Relaxed surfaces of CuVMo3S8 (Pnnm)

Miller indices refer to the conventional cell with roughly a = 13.1 Å, b = 11.1 Å, c = 6.4 Å. A slab's termination, or an adsorbate's site, needn't be the most stable one. Unless it was free, the lattice is the bulk crystal's, which may come from another functional.

A (100) slab (4 Cu, 12 Mo, 32 S and 4 V atoms), relaxed in r2SCAN:
52
Lattice="6.4057 0 0 0 11.0901 0 0 0 26.808" pbc="T T F"
Cu 3.203 3.668 7.464
S 0 1.816 8.584
S 3.203 1.77 8.56
S 1.575 4.643 8.566
S 4.831 4.643 8.566
S 3.203 7.394 8.586
S 1.554 10.1 8.648
S 4.852 10.1 8.648
S 0 7.454 8.651
Mo 1.594 0.905 10.125
Mo 4.811 0.905 10.125
Mo 0 3.677 10.106
V 3.203 3.678 10.109
Mo 1.621 6.47 10.136
Mo 4.785 6.47 10.136
V 0 9.224 10.184
Mo 3.203 9.199 10.153
S 3.203 1.891 11.619
S 1.646 4.573 11.619
S 4.76 4.573 11.619
S 0 1.849 11.659
S 0 7.335 11.699
S 3.203 7.362 11.7
S 1.626 10.169 11.695
S 4.78 10.169 11.695
Cu 0 9.22 12.968
Cu 0 1.87 13.84
S 1.626 0.921 15.113
S 4.78 0.921 15.113
S 3.203 3.728 15.108
S 0 3.755 15.109
S 0 9.241 15.149
S 1.646 6.517 15.189
S 4.76 6.517 15.189
S 3.203 9.199 15.189
V 0 1.866 16.624
Mo 3.203 1.891 16.655
Mo 1.621 4.621 16.672
Mo 4.785 4.621 16.672
Mo 0 7.413 16.702
V 3.203 7.412 16.699
Mo 1.594 10.186 16.683
Mo 4.811 10.186 16.683
S 1.554 0.99 18.16
S 4.852 0.99 18.16
S 0 3.636 18.157
S 3.203 3.696 18.222
S 1.575 6.447 18.242
S 4.831 6.447 18.242
S 0 9.274 18.225
S 3.203 9.32 18.248
Cu 3.203 7.422 19.344

A (110) slab (8 Cu, 24 Mo, 64 S and 8 V atoms), relaxed in r2SCAN:
104
Lattice="6.4057 0 0 0 17.1677 0 0 0 32.0649" pbc="T T F"
S 4.941 10.104 7.015
S 3.215 3.844 7.26
S 0.013 2.229 7.756
S 1.617 12.89 7.849
S 4.863 13.232 7.99
Mo 3.503 11.357 8.31
V 6.203 11.417 8.394
Mo 1.671 3.314 8.917
Mo 4.76 3.313 8.916
S 3.214 1.477 9.116
S 1.658 5.626 9.391
S 4.777 5.625 9.39
S 1.643 10.69 9.778
S 0.045 14.895 10.071
S 3.196 14.901 10.054
S 4.797 10.759 10.156
Mo 1.617 13.111 10.325
Cu 0.068 9.284 10.399
Mo 4.827 13.144 10.382
Cu 3.209 17.138 10.674
Mo 0.014 5.028 11.033
V 3.218 5.056 11.097
S 1.587 3.225 11.287
S 4.847 3.224 11.286
S 3.219 7.365 11.446
S 0.012 7.395 11.452
S 0.052 12.56 12.061
S 3.189 12.641 12.079
S 1.589 16.719 12.212
S 4.842 16.708 12.199
Mo 0.022 14.919 12.477
V 3.207 14.957 12.457
Cu 3.218 2.909 12.826
Mo 1.617 6.851 13.162
Mo 4.819 6.853 13.164
S 0.014 5.081 13.446
Cu 0.024 10.838 13.414
S 3.218 5.091 13.51
S 1.639 9.231 13.539
S 4.806 9.234 13.546
S 4.77 14.343 14.122
S 1.665 14.353 14.137
S 3.22 1.308 14.315
S 0.013 1.309 14.392
Mo 1.622 16.705 14.613
Mo 4.814 16.698 14.605
V 0.02 8.696 15.239
Mo 3.22 8.676 15.267
S 1.57 6.948 15.561
S 4.871 6.95 15.564
S 3.217 11.047 15.677
S 0.02 11.079 15.686
S 0.012 16.086 16.293
S 3.221 16.118 16.301
S 1.567 3.048 16.415
S 4.868 3.05 16.417
V 0.012 1.302 16.739
Mo 3.218 1.322 16.711
Mo 1.624 10.467 17.374
Mo 4.815 10.461 17.366
S 0.019 8.688 17.586
S 3.218 8.689 17.663
S 4.773 12.812 17.842
S 1.668 12.823 17.856
S 1.632 0.764 18.433
S 4.799 0.766 18.44
S 0.018 4.917 18.533
S 3.219 4.907 18.468
Cu 0.008 16.327 18.564
Mo 1.619 3.144 18.814
Mo 4.82 3.146 18.817
Cu 3.22 7.088 19.153
Mo 0.01 12.247 19.502
V 3.23 12.209 19.522
S 4.849 10.446 19.767
S 1.595 10.458 19.78
S 3.249 14.524 19.9
S 6.385 14.605 19.918
S 0.02 2.603 20.527
S 3.219 2.632 20.533
S 1.591 6.773 20.693
S 4.85 6.772 20.692
V 3.22 4.941 20.881
Mo 0.018 4.969 20.945
Cu 3.229 10.027 21.305
Cu 6.37 0.713 21.58
Mo 1.61 14.021 21.596
Mo 4.821 14.055 21.653
S 1.641 16.406 21.822
S 3.242 12.264 21.925
S 6.393 12.271 21.907
S 4.795 16.475 22.201
S 1.661 4.373 22.589
S 4.78 4.372 22.588
S 3.224 8.521 22.863
Mo 1.678 6.685 23.063
Mo 4.767 6.684 23.062
V 0.235 15.749 23.585
Mo 2.935 15.808 23.669
S 1.575 13.933 23.989
S 4.821 14.275 24.13
S 0.019 7.769 24.223
S 3.223 6.153 24.719
S 1.497 17.061 24.964

A (321) slab (16 Cu, 48 Mo, 128 S and 16 V atoms), relaxed in r2SCAN:
208
Lattice="16.9447 0 0 -2.4152 18.164 0 0 0 26.723" pbc="T T F"
S 15.665 9.364 6.76
S 11.369 0.793 7.046
S 2.766 7.91 6.979
S 8.179 9.727 7.176
S 4.245 10.878 7.432
S -1.785 16.187 7.411
S 14.434 6.338 7.498
S 5.97 6.944 7.481
Mo 13.681 8.51 7.616
S 6.669 16.735 7.571
S 3.003 1.316 7.651
V 4.566 8.705 7.972
S 11.506 9.043 8.03
S 1.353 15.437 8.029
S 9.756 15.389 7.956
Mo 10.24 17.661 8.107
S 14.737 0.475 8.233
S 9.023 6.11 8.233
S 0.54 5.797 8.285
Mo 1.783 17.719 8.266
Mo -0.778 7.757 8.384
Mo 7.806 8.137 8.517
S 6.194 0.708 8.585
Cu 2.792 11.819 8.723
S 4.231 14.624 8.793
S 12.752 14.657 8.777
V 13.568 16.835 8.844
S 3.623 5.083 8.883
Mo 4.848 16.846 8.887
S 11.935 5.299 9.017
Mo 2.428 7.101 9.075
Cu 2.895 2.874 9.218
V 10.734 7.301 9.237
Mo -0.488 16.137 9.443
Mo 7.951 16.123 9.388
Cu 4.952 10.821 9.525
S -1.158 13.82 9.51
S 0.722 0.074 9.578
S 7.366 13.847 9.583
S 6.661 4.474 9.715
S 14.508 8.808 9.725
S 15.1 4.438 9.83
Mo 13.867 6.52 9.828
Mo 5.35 6.479 9.854
S 5.923 8.856 9.906
Cu 6.196 2.302 10.072
Mo 10.912 15.445 10.138
S 1.924 13.115 10.242
V 2.484 15.426 10.163
S 0.649 8.155 10.268
S 10.26 13.134 10.317
S 9.631 17.582 10.307
S 1.266 17.468 10.445
Cu 15.736 0.67 10.512
S 1.088 3.66 10.477
S 9.643 3.779 10.545
S 9.033 8.218 10.536
V -0.02 5.727 10.589
Mo 8.403 5.846 10.613
Mo 13.947 14.612 10.869
Mo 5.482 14.669 10.885
S 13.309 12.299 10.978
Cu 14.54 10.419 11.146
S 4.94 12.343 11.08
S 4.266 16.729 11.113
S 12.736 16.697 11.082
S 4.231 2.851 11.213
S 3.558 7.299 11.167
S 12.022 7.461 11.151
Mo 3.002 4.967 11.27
S 12.622 3.02 11.358
Mo 11.451 5.122 11.37
Mo 0.039 13.846 11.594
S -0.517 11.517 11.74
V 8.503 13.962 11.661
S -1.168 15.9 11.721
S 7.258 16.077 11.66
S 7.923 11.683 11.809
S 6.542 6.537 11.946
S 15.12 6.628 11.905
S 7.294 2.209 12.044
S 15.641 2.229 12.021
V 6.029 4.258 12.052
Mo 14.483 4.323 12.136
Cu 0.073 7.799 12.427
Mo 3.082 13.158 12.374
Mo 11.539 13.156 12.369
S 1.847 15.206 12.421
S 10.898 10.852 12.53
S 10.364 15.258 12.46
S 1.221 5.824 12.636
S 2.535 10.828 12.601
S 1.775 1.449 12.732
S 9.61 5.956 12.697
S 10.312 1.595 12.823
Mo 0.562 3.518 12.835
Mo 9.04 3.628 12.873
V 14.569 12.342 13.073
Mo 6.106 12.477 13.168
S 13.417 14.385 13.201
S 4.871 14.526 13.206
Cu -1.226 17.472 13.201
S 4.234 5.081 13.325
S 13.942 10.013 13.289
S 12.689 5.248 13.434
S 5.452 10.18 13.398
S 4.816 0.735 13.517
S 13.214 0.876 13.522
Cu 8.497 15.952 13.522
Mo 3.58 2.784 13.555
V 12.062 2.919 13.65
Mo 0.646 11.633 13.85
Mo 9.124 11.743 13.888
S -0.625 13.666 13.9
S 0.077 9.305 14.026
S 7.911 13.812 13.991
S 7.151 4.433 14.122
S 8.465 9.437 14.087
S 15.733 4.409 14.193
S 16.267 0.003 14.263
S 7.839 0.055 14.302
Mo 6.604 2.103 14.349
Cu 9.614 7.462 14.296
Mo 15.092 2.105 14.354
Mo 12.148 10.938 14.587
V 3.657 11.003 14.671
S 10.99 13.032 14.702
S 2.393 13.052 14.679
S 11.511 8.633 14.818
S 3.145 8.724 14.777
S 1.763 3.578 14.914
S 10.203 3.744 14.983
S 8.44 17.525 15.002
V 1.183 1.298 15.062
Mo 9.647 1.415 15.129
S 0.013 17.348 15.063
Mo 15.18 10.138 15.353
S 14.009 12.241 15.365
Mo 6.684 10.294 15.453
S 5.456 12.41 15.51
S 4.746 2.918 15.643
Cu 12.091 4.842 15.577
S 14.609 7.8 15.572
S 6.129 7.962 15.556
S 3.005 16.696 15.61
S 11.479 16.728 15.641
S 13.322 2.962 15.745
Mo 4.205 0.592 15.838
Mo 12.684 0.649 15.854
Mo 1.283 9.415 16.11
V 9.706 9.534 16.134
S 0.653 7.043 16.187
S 0.043 11.482 16.178
S 8.598 11.601 16.246
Cu 10.895 14.591 16.211
S 6.005 15.957 16.278
S 16.371 2.127 16.406
S 14.585 15.843 16.416
S 7.763 2.146 16.481
S 9.037 7.106 16.455
V 4.787 17.999 16.56
Mo 13.304 17.98 16.585
Cu 3.491 12.959 16.651
S 3.764 6.405 16.817
Mo 12.764 8.74 16.895
Mo 4.336 8.782 16.869
S 11.531 10.823 16.893
S 12.123 6.453 16.998
S 3.025 10.787 17.008
S 2.32 1.414 17.14
S 8.965 15.187 17.145
S 10.845 1.441 17.213
Cu 4.734 4.44 17.198
Mo -0.68 17.301 17.335
Mo 7.759 17.288 17.28
V -1.047 7.96 17.486
Cu 6.792 12.387 17.505
Mo 7.258 8.16 17.648
S 14.696 9.962 17.706
S 6.063 10.178 17.84
Mo 2.423 16.579 17.836
S 5.455 0.637 17.93
S 13.879 0.604 17.946
V 10.648 16.59 17.879
Cu 6.894 3.442 18
S 3.492 14.553 18.138
Mo 1.88 7.124 18.206
Mo 10.464 7.504 18.339
S 9.146 9.464 18.438
S 0.664 9.151 18.49
S 11.894 14.786 18.49
Mo 5.489 15.706 18.457
Mo 13.975 15.764 18.616
S 15.125 6.218 18.693
S 5.918 17.988 18.694
V 5.12 6.556 18.751
S 14.46 18.035 18.767
Mo 12.95 6.751 19.107
S 6.683 13.945 19.072
S 3.716 8.317 19.242
S 12.197 8.922 19.225
S 0.602 16.69 19.152
S 5.441 4.383 19.291
S 9.056 17.238 19.312
S 1.507 5.534 19.547
S 6.921 7.351 19.744
S -1.683 14.468 19.677
S 10.965 5.897 19.963

A (111) slab (12 Cu, 36 Mo, 96 S and 12 V atoms), relaxed in r2SCAN:
156
Lattice="12.8072 0 0 3.2039 14.2305 0 0 0 29.7167" pbc="T T F"
S 11.273 12.835 6.419
S 4.965 12.926 6.46
S 4.981 0.184 6.663
S 11.293 0.212 7.067
S 1.611 6.074 7.567
S 5.938 5.8 7.876
Mo 3.19 12.903 7.865
Mo 12.999 12.904 7.865
Mo 9.379 12.848 7.967
Mo 6.837 12.903 7.999
S 10.791 6.798 8.145
S 8.645 6.94 8.05
Cu 5.69 1.223 8.538
S 6.532 10.674 8.627
S 9.703 10.653 8.647
S 3.189 10.752 8.702
S 12.985 10.759 8.712
Cu 8.162 8.969 8.95
Mo 1.499 5.091 9.432
Mo 7.683 5.14 9.441
S 3.166 3.332 9.494
S 12.687 3.346 9.518
S 9.471 3.456 9.46
S 6.303 3.115 9.587
V 4.904 4.949 9.617
V 11.131 5.072 9.668
S 3.389 13.624 10.002
S 12.774 13.635 10.003
S 6.56 13.501 10.145
S 9.601 13.525 10.122
Mo 4.892 11.703 10.186
Mo 11.28 11.719 10.199
V 14.488 11.778 10.235
Cu 11.165 7.592 10.251
V 8.091 11.657 10.269
S 3.201 6.04 10.846
S 9.429 6.062 10.982
S 12.795 6.108 10.973
S 6.289 6.034 11.077
S 4.857 9.534 11.21
S 8.075 9.485 11.249
S 11.285 9.551 11.215
S 14.467 9.616 11.19
Cu 11.277 0.035 11.344
Mo 3.114 3.824 11.913
Mo 6.334 3.778 11.933
Mo 9.518 3.839 11.911
Mo 12.75 3.848 11.93
S 1.526 2.045 12.075
S 4.705 2.024 12.129
S 11.141 2.072 12.102
S 7.964 2.03 12.197
S 4.873 12.311 12.505
S 8.068 12.29 12.523
S 11.263 12.329 12.524
S 14.477 12.345 12.564
Mo 6.465 10.523 12.72
Mo 9.674 10.533 12.722
Mo 3.265 10.55 12.71
Mo 12.869 10.559 12.722
Cu 1.555 0.113 13.293
S 4.71 4.801 13.39
S 7.941 4.81 13.4
S 11.136 4.839 13.406
S 1.541 4.774 13.454
S 3.217 8.384 13.747
S 6.486 8.37 13.778
S 9.728 8.408 13.836
S 12.817 8.418 13.825
Cu 4.83 6.848 14.099
V 1.54 2.635 14.432
Mo 4.74 2.663 14.449
Mo 11.146 2.675 14.442
V 7.952 2.683 14.476
S 3.173 0.865 14.682
S 6.397 0.93 14.664
S 9.5 0.935 14.665
S 12.719 0.873 14.665
S 9.635 11.203 15.035
S 3.307 11.134 15.052
S 6.41 11.138 15.052
S 12.896 11.196 15.051
V 4.855 9.386 15.241
Mo 8.068 9.405 15.268
V 11.268 9.433 15.285
Mo 14.469 9.393 15.274
Cu 7.977 5.221 15.617
S 3.08 3.66 15.881
S 6.321 3.699 15.938
S 12.797 3.65 15.892
S 9.591 3.684 15.969
S 1.671 7.229 16.311
S 4.866 7.259 16.317
S 8.097 7.268 16.327
S 11.266 7.295 16.263
Cu 11.252 11.955 16.424
Mo 3.133 1.535 16.995
Mo 6.342 1.545 16.997
Mo 9.543 1.518 17.007
Mo 12.746 1.51 16.995
S 4.748 13.97 17.193
S 7.943 14.009 17.194
S 11.138 13.988 17.212
S 14.341 13.954 17.153
S 4.843 10.038 17.52
S 8.102 10.044 17.588
S 11.281 10.023 17.642
S 14.474 9.996 17.614
Mo 3.29 8.229 17.806
Mo 9.694 8.244 17.804
Mo 12.864 8.22 17.787
Mo 6.473 8.29 17.784
Cu 14.338 12.034 18.372
S 1.523 2.518 18.502
S 7.95 2.534 18.507
S 11.147 2.453 18.527
S 4.732 2.583 18.468
S 6.518 6.035 18.639
S 3.378 6.006 18.734
S 12.82 5.96 18.744
S 9.606 6.028 18.871
V 4.717 0.411 19.448
Mo 1.527 0.349 19.518
V 11.126 0.29 19.481
Mo 7.915 0.365 19.531
Cu 1.642 4.476 19.466
S 6.41 12.774 19.595
S 9.451 12.798 19.572
S 3.237 12.664 19.714
S 12.622 12.675 19.714
V 1.676 6.996 20.049
V 7.903 7.12 20.1
S 6.504 8.953 20.13
S 9.641 8.736 20.222
S 12.927 8.723 20.198
Mo 5.125 6.928 20.276
Mo 11.308 6.977 20.284
S 3.336 8.613 20.257
Cu 4.645 3.099 20.766
S 9.618 1.316 21.014
S 12.629 1.31 21.004
S 3.104 1.415 21.069
S 6.275 1.394 21.09
Cu 7.117 10.845 21.179
S 2.016 5.27 21.571
S 4.162 5.128 21.667
Mo 9.174 13.396 21.718
S 6.869 6.268 21.84
Mo 6.632 13.451 21.75
Mo 12.821 13.395 21.852
Mo 15.819 13.395 21.852
S 11.197 5.995 22.15
S 14.321 11.857 22.65
S 7.826 11.884 23.054
S 11.046 13.373 23.257
S 4.738 13.464 23.298

A (201) slab (12 Cu, 36 Mo, 96 S and 12 V atoms), relaxed in r2SCAN:
156
Lattice="11.0901 0 0 0 18.3268 0 0 0 28.3338" pbc="T T F"
S 2.039 10.521 6.741
S 6.401 10.458 7.098
S 3.708 7.699 7.245
S 9.223 8.043 7.224
Mo 4.186 9.935 7.318
S 1.755 17.46 7.527
S 7.389 17.546 7.534
S 3.414 2.16 7.554
Mo 1.274 1.346 7.937
S 10.159 2.156 8.091
V 7.524 8.886 8.301
S 0.926 6.742 8.413
S 6.473 6.815 8.373
Mo 1.963 8.861 8.436
S 4.53 16.384 8.543
S 10.045 16.301 8.687
Mo 9.082 0.165 8.792
V 3.441 0.092 8.87
Cu 2.607 3.581 9.061
S 9.239 10.153 9.29
Mo 10.182 7.882 9.432
S 9.201 5.666 9.48
Mo 4.582 7.864 9.466
S 3.649 5.604 9.616
S 3.696 10.103 9.555
S 1.782 15.063 9.703
S 7.379 15.111 9.725
Mo 6.404 17.336 9.698
S 7.31 1.209 9.819
Cu 10.108 3.572 9.816
Mo 0.867 17.297 9.773
S 1.786 1.146 10.137
S 6.514 9.008 10.448
V 1.806 6.724 10.627
Mo 7.377 6.75 10.61
S 0.921 8.924 10.557
S 1.009 4.485 10.663
S 4.583 13.848 10.747
S 6.481 4.522 10.797
Cu 7.827 10.888 10.773
S 10.065 13.923 10.818
Mo 3.683 16.084 10.803
S 4.57 0.018 10.88
S 10.103 0.017 10.915
V 9.183 16.103 10.87
Cu 3.658 11.763 10.988
S 9.249 7.85 11.645
Mo 10.147 5.624 11.735
S 3.619 7.807 11.672
Mo 4.611 5.629 11.813
S 3.71 3.402 11.947
S 9.14 3.411 11.945
S 1.76 12.664 11.913
S 7.372 12.669 11.943
Mo 0.867 14.901 11.93
Mo 6.417 14.885 11.923
S 1.837 17.074 11.962
S 7.274 17.124 11.953
S 0.907 6.724 12.785
S 6.439 6.819 12.816
Cu 9.12 17.976 12.899
Mo 1.825 4.507 12.961
V 7.362 4.585 12.98
V 3.647 13.733 12.993
S 4.551 15.896 13.032
S 0.885 2.307 13.12
S 6.475 2.403 13.137
S 4.6 11.529 13.06
S 10.078 11.546 13.147
Mo 9.186 13.778 13.061
S 10.141 15.97 13.087
Cu 1.864 0.279 13.499
S 3.644 5.66 14.003
S 9.271 5.688 13.972
S 1.874 14.791 14.11
S 7.333 14.855 14.143
Mo 4.602 3.468 14.178
Mo 10.147 3.456 14.156
S 1.788 10.396 14.191
S 7.419 10.46 14.224
Mo 0.887 12.608 14.169
Mo 6.432 12.643 14.165
S 9.189 1.265 14.331
S 3.726 1.236 14.362
Cu 7.409 6.645 14.834
S 0.93 4.522 15.197
S 6.43 4.617 15.214
S 4.596 9.281 15.247
S 4.533 13.705 15.187
S 10.096 9.355 15.302
Mo 3.641 11.473 15.273
V 9.192 11.518 15.341
S 10.145 13.722 15.274
V 1.817 2.339 15.354
Mo 7.37 2.418 15.373
Cu 3.575 7.275 15.435
S 0.894 0.105 15.518
S 6.452 0.2 15.549
S 3.594 3.514 16.389
S 9.255 3.523 16.387
S 1.729 8.128 16.381
S 7.382 8.177 16.372
Mo 0.872 10.366 16.41
Mo 6.412 10.35 16.404
S 1.827 12.582 16.391
S 7.305 12.587 16.42
Mo 10.157 1.295 16.521
Mo 4.602 1.3 16.599
S 3.704 17.402 16.689
S 9.164 17.444 16.662
Cu 9.203 13.488 17.346
S 4.558 6.908 17.419
S 0.936 2.402 17.537
S 10.115 6.906 17.454
V 3.638 9.148 17.464
Mo 9.228 9.167 17.531
S 4.52 11.328 17.516
S 10.128 11.403 17.587
Cu 2.282 14.363 17.56
Mo 1.832 0.174 17.724
V 7.351 0.2 17.707
S 6.554 2.439 17.67
S 6.466 16.327 17.777
S 0.969 16.243 17.886
S 7.331 5.779 18.197
Cu 4.563 3.352 18.518
S 1.765 5.716 18.515
Mo 0.859 7.915 18.635
Mo 6.412 7.954 18.561
S 1.834 10.14 18.609
S 7.327 10.188 18.63
S 9.194 1.32 18.717
S 9.241 15.148 18.779
S 3.656 1.258 18.854
Mo 4.637 17.369 18.902
Mo 10.128 17.387 18.868
S 3.694 15.099 19.043
Cu 8.152 3.343 19.273
Mo 3.536 6.759 19.542
V 8.986 6.833 19.464
S 4.5 8.95 19.646
S 10.075 8.868 19.791
S 6.471 0.183 19.921
Mo 7.508 16.39 19.898
S 0.928 0.11 19.961
V 1.979 16.365 20.033
S 4.614 4.769 20.243
Mo 6.819 5.579 20.397
S 8.959 4.765 20.78
S 1.844 7.705 20.8
S 7.3 7.791 20.807
Mo 9.731 15.316 21.016
S 3.678 17.208 21.11
S 9.253 17.552 21.089
S 0.856 14.793 21.236
S 7.584 14.73 21.593
